Relaxed point defects in Zn2Cd2Se2PBr (P1)

Each is one defect in a periodic cell, named by the atoms that it adds and removes. Nearby atoms may have rearranged, and its site needn't be the most stable one. Unless it was free, the lattice is the bulk crystal's, which may come from another functional.

Li in place of one Zn atom (Br6Cd12LiP6Se12Zn11, charge +1), relaxed in r2SCAN+rVV10:
48
Lattice="-2.9869 8.877 -5.7969 2.9884 8.91 5.8458 11.8322 0.001 0.0597" pbc="T T T"
Se 3.09 8.878 -5.709
Cd 1.573 7.085 -4.466
Li -1.232 9.697 -4.473
Zn 4.372 10.533 -4.413
Se 9.869 11.87 -3.695
Se 8.761 5.717 -2.892
Br 5.955 9.043 -2.882
Se 2.902 11.68 -2.865
Se 3.093 5.689 -2.842
Br 0.225 8.874 -2.731
Cd 10.267 13.313 -1.453
Cd 10.024 7.406 -1.354
Zn 1.595 4.623 -1.281
Cd 4.173 13.35 -1.295
Zn 7.583 4.477 -1.163
Cd 4.24 7.403 -1.194
Zn 1.677 10.454 -1.151
Cd 4.032 1.392 -0.868
Zn 7.098 10.12 -0.899
Se 0.095 6.109 -0.095
P 8.646 14.652 -0.107
Se 0.111 11.91 0.026
P 8.72 2.959 0.103
Se 6.131 6.029 0.076
P 2.835 8.96 0.104
P 8.726 8.953 0.065
Se 5.941 11.906 0.095
P 2.795 14.861 0.08
P 2.578 3.247 0.305
Cd 10.619 4.152 1.091
Cd 10.359 15.946 1.123
Zn 1.367 7.689 1.28
Zn 1.42 13.536 1.32
Cd 4.536 4.418 1.362
Zn 7.442 7.626 1.444
Cd 10.297 10.322 1.404
Zn 7.445 13.39 1.371
Cd 4.411 10.218 1.517
Br 8.907 6.047 2.901
Br 3.039 6.247 2.869
Se 11.731 8.734 2.952
Br 2.95 12.101 3.034
Se 6.005 8.809 3.067
Br 8.759 11.972 3.178
Zn 10.465 7.385 4.539
Zn 4.624 7.452 4.567
Cd 13.052 10.289 4.596
Se 3.042 8.845 5.735

Li in place of one Zn atom (Br6Cd12LiP6Se12Zn11, atomic moments summing to 0.5 μB), loosely relaxed in r2SCAN+rVV10:
48
Lattice="-2.9869 8.877 -5.7969 2.9884 8.91 5.8458 11.8322 0.001 0.0597" pbc="T T T"
Se 3.082 8.872 -5.751
Cd 1.479 7.16 -4.503
Cd 7.448 7.274 -4.535
Zn 4.367 10.535 -4.478
Li -1.391 10.269 -4.292
Se 8.847 5.765 -2.86
Br 5.925 9.089 -2.858
Se 8.959 11.672 -2.854
Se 2.978 5.74 -2.841
Br 0.118 8.964 -2.791
Se 2.951 11.67 -2.848
Zn 1.571 4.531 -1.272
Zn 7.582 4.475 -1.234
Cd 4.268 7.415 -1.247
Cd 10.147 7.359 -1.21
Zn 1.669 10.41 -1.198
Zn 7.62 10.466 -1.243
Cd 4.255 13.299 -1.231
Cd 10.098 13.297 -1.177
P 2.842 3.07 -0.073
P 8.711 2.97 0.042
Se 6.059 5.925 0.041
P 8.68 8.906 0.042
Se 0.133 11.871 0.038
P 2.784 14.814 0.047
Se 0.119 5.947 0.057
P 2.825 8.922 0.077
Se 6.089 11.886 0.063
P 8.71 14.873 0.123
Zn 1.437 7.6 1.309
Zn 7.346 7.575 1.33
Cd 10.359 10.171 1.345
Zn 1.421 13.51 1.326
Cd 10.398 4.185 1.382
Cd 4.46 4.287 1.379
Cd 4.498 10.21 1.355
Zn 7.369 13.513 1.373
Br 2.964 6.099 2.933
Br 2.978 12.061 2.947
Br 8.9 6.113 2.951
Se 5.936 8.693 2.957
Se 11.841 8.733 2.98
Br 8.867 12.026 3.003
Zn 4.602 7.429 4.575
Zn 10.553 7.443 4.586
Cd 7.225 10.272 4.59
Cd 13.159 10.326 4.627
Se 3.195 8.963 5.796

Li in place of one Zn atom (Br12Cd24LiP12Se24Zn23, charge -1), relaxed in r2SCAN+rVV10:
96
Lattice="-8.9045 -8.9105 -5.8756 5.8563 -5.9609 -11.5992 5.9748 -5.8961 11.6263" pbc="T T T"
Li -1.545 -13.482 -15.949
Zn -4.301 -13.281 -12.934
Se 0.087 -11.89 -11.658
Se -5.842 -11.875 -11.644
P 2.716 -8.934 -11.62
Zn 1.382 -16.162 -10.362
Cd -1.521 -13.562 -10.38
Zn -4.564 -10.205 -10.372
Zn 1.349 -10.245 -10.366
Cd 4.418 -7.623 -10.401
Br -2.991 -11.702 -8.759
Se -0.029 -15.006 -8.749
Br 2.923 -11.701 -8.727
Se -0.029 -9.086 -8.735
Se 5.878 -9.076 -8.712
Br 2.927 -5.781 -8.716
Zn -7.283 -10.367 -7.162
Zn -1.301 -16.298 -7.133
Cd 1.283 -13.408 -7.09
Zn -1.325 -10.35 -7.114
Zn 4.606 -10.362 -7.098
Cd 1.284 -7.458 -7.114
Cd 7.171 -7.461 -7.057
Se -2.822 -14.836 -5.868
Se -8.741 -8.928 -5.904
Se -2.85 -8.894 -5.878
Se 3.101 -14.85 -5.844
P -0.195 -11.863 -5.845
P 5.717 -11.868 -5.808
Se 3.09 -8.91 -5.82
P -0.203 -5.949 -5.835
P 5.7 -5.924 -5.791
Zn -1.548 -13.182 -4.571
Cd -4.448 -10.578 -4.598
Zn -1.582 -7.258 -4.573
Cd 1.529 -16.571 -4.547
Zn 4.362 -13.207 -4.548
Cd 1.472 -10.583 -4.545
Cd 7.384 -10.584 -4.512
Zn 4.351 -7.247 -4.53
Cd 1.448 -4.655 -4.531
Br 0.004 -14.658 -2.956
Se -2.955 -12.029 -2.959
Se -2.974 -6.1 -2.958
Se 2.966 -17.987 -2.919
Br 5.904 -14.653 -2.913
Se 2.961 -12.038 -2.926
Se 8.867 -12.04 -2.893
Br -5.818 -8.833 -2.863
Br -0.004 -8.728 -2.935
Br 5.912 -8.722 -2.899
Se 2.948 -6.108 -2.906
Br -0.028 -2.815 -2.937
Cd 4.205 -16.358 -1.321
Zn -4.247 -13.292 -1.334
Zn 1.667 -13.313 -1.307
Zn 7.575 -13.336 -1.295
Cd -1.671 -10.411 -1.309
Cd 4.264 -10.426 -1.285
Zn -4.234 -7.378 -1.316
Zn 1.665 -7.384 -1.289
Cd -1.685 -4.496 -1.314
Cd 4.256 -4.491 -1.27
Cd 10.203 -10.445 -1.239
Se -5.763 -11.852 -0.051
P 2.792 -14.804 -0.012
Se 0.154 -11.853 -0.036
Se 6.087 -11.856 -0.007
P -3.111 -8.872 -0.018
P 2.799 -8.888 -0.017
P 8.732 -8.89 0.01
Se 0.16 -5.915 -0.025
P 2.789 -2.954 -0.017
Zn 1.434 -10.203 1.25
Cd -1.463 -13.522 1.268
Cd 4.455 -13.515 1.275
Zn 7.369 -10.202 1.278
Cd -1.443 -7.588 1.27
Cd 4.463 -7.6 1.281
Zn 1.43 -4.255 1.266
Br -2.932 -11.665 2.841
Se 0.029 -14.97 2.883
Br 2.996 -11.658 2.87
Se 0.054 -9.038 2.874
Se 5.963 -9.047 2.9
Br 2.994 -5.737 2.893
Cd 1.251 -13.288 4.549
Zn -1.175 -10.35 4.516
Zn 4.664 -10.327 4.508
Cd 1.344 -7.43 4.525
Cd 7.247 -7.42 4.544
Se 3.167 -8.869 5.788
P 5.785 -5.887 5.818
P -0.248 -11.877 5.872
Cd 1.502 -10.575 6.971
Zn 4.414 -7.206 7.075
